Relaxed structures: LaPt5Al2

In LaPt5Al2, every Pt atom was replaced by Co, Ni, Pd or Ir. Each began in the structure of LaPt5Al2, and the atoms and the lattice relaxed within its symmetry.

LaPt5Al2 (I4/mmm), relaxed in r2SCAN (our DFT code):
{"group": "I4/mmm", "cell": {"a": 4.159, "c": 15.388}, "sites": [["Al", "4e", 0, 0, 0.252], ["La", "2a", 0, 0, 0], ["Pt", "2b", 0, 0, 0.5], ["Pt", "8g", 0, 0.5, 0.1492]]}

LaPt5Al2 (I4/mmm), relaxed in SG4 (VASP):
{"group": "I4/mmm", "cell": {"a": 4.132, "c": 15.177}, "sites": [["Al", "4e", 0, 0, 0.2519], ["La", "2a", 0, 0, 0], ["Pt", "2b", 0, 0, 0.5], ["Pt", "8g", 0, 0.5, 0.147]]}

LaCo5Al2 (I4/mmm), spin-polarized, relaxed in PBEsol (our DFT code):
{"group": "I4/mmm", "cell": {"a": 3.952, "c": 13.074}, "sites": [["Al", "4e", 0, 0, 0.2522], ["Co", "2b", 0, 0, 0.5], ["Co", "8g", 0, 0.5, 0.1411], ["La", "2a", 0, 0, 0]]}

LaCo5Al2 (I4/mmm), spin-polarized, relaxed in HSE06 (our DFT code) (doubtful):
{"group": "I4/mmm", "cell": {"a": 4.372, "c": 13.141}, "sites": [["Al", "4e", 0, 0, 0.257], ["Co", "2b", 0, 0, 0.5], ["Co", "8g", 0, 0.5, 0.1426], ["La", "2a", 0, 0, 0]]}

LaNi5Al2 (I4/mmm), relaxed in PBEsol (our DFT code):
{"group": "I4/mmm", "cell": {"a": 3.932, "c": 13.808}, "sites": [["Al", "4e", 0, 0, 0.2531], ["La", "2a", 0, 0, 0], ["Ni", "2b", 0, 0, 0.5], ["Ni", "8g", 0, 0.5, 0.1446]]}

LaNi5Al2 (I4/mmm), relaxed in HSE06 (our DFT code):
{"group": "I4/mmm", "cell": {"a": 3.954, "c": 13.927}, "sites": [["Al", "4e", 0, 0, 0.2545], ["La", "2a", 0, 0, 0], ["Ni", "2b", 0, 0, 0.5], ["Ni", "8g", 0, 0.5, 0.1471]]}

LaPd5Al2 (I4/mmm), relaxed in HSE06 (our DFT code):
{"group": "I4/mmm", "cell": {"a": 4.191, "c": 15.066}, "sites": [["Al", "4e", 0, 0, 0.2544], ["La", "2a", 0, 0, 0], ["Pd", "2b", 0, 0, 0.5], ["Pd", "8g", 0, 0.5, 0.1491]]}

LaIr5Al2 (I4/mmm), relaxed in PBEsol (our DFT code):
{"group": "I4/mmm", "cell": {"a": 4.15, "c": 14.242}, "sites": [["Al", "4e", 0, 0, 0.2488], ["Ir", "2b", 0, 0, 0.5], ["Ir", "8g", 0, 0.5, 0.1444], ["La", "2a", 0, 0, 0]]}

LaIr5Al2 (I4/mmm), relaxed in SG4 (VASP):
{"group": "I4/mmm", "cell": {"a": 4.148, "c": 14.221}, "sites": [["Al", "4e", 0, 0, 0.2488], ["Ir", "2b", 0, 0, 0.5], ["Ir", "8g", 0, 0.5, 0.1441], ["La", "2a", 0, 0, 0]]}

LaIr5Al2 (I4/mmm), relaxed in HSE06 (our DFT code):
{"group": "I4/mmm", "cell": {"a": 4.157, "c": 14.306}, "sites": [["Al", "4e", 0, 0, 0.2492], ["Ir", "2b", 0, 0, 0.5], ["Ir", "8g", 0, 0.5, 0.1463], ["La", "2a", 0, 0, 0]]}

LaIr5Al2 (I4/mmm), held on the lattice of LaPt5Al2, relaxed in r2SCAN (our DFT code):
{"group": "I4/mmm", "cell": {"a": 4.158, "c": 15.391}, "sites": [["Al", "4e", 0, 0, 0.2484], ["Ir", "2b", 0, 0, 0.5], ["Ir", "8g", 0, 0.5, 0.1474], ["La", "2a", 0, 0, 0]]}

LaIr5Al2 (I4/mmm), held on the lattice of LaPt5Al2, relaxed in PBEsol (our DFT code):
{"group": "I4/mmm", "cell": {"a": 4.137, "c": 15.213}, "sites": [["Al", "4e", 0, 0, 0.2483], ["Ir", "2b", 0, 0, 0.5], ["Ir", "8g", 0, 0.5, 0.145], ["La", "2a", 0, 0, 0]]}

LaIr5Al2 (I4/mmm), held on the lattice of LaPt5Al2, relaxed in HSE06 (our DFT code):
{"group": "I4/mmm", "cell": {"a": 4.158, "c": 15.282}, "sites": [["Al", "4e", 0, 0, 0.2487], ["Ir", "2b", 0, 0, 0.5], ["Ir", "8g", 0, 0.5, 0.1476], ["La", "2a", 0, 0, 0]]}
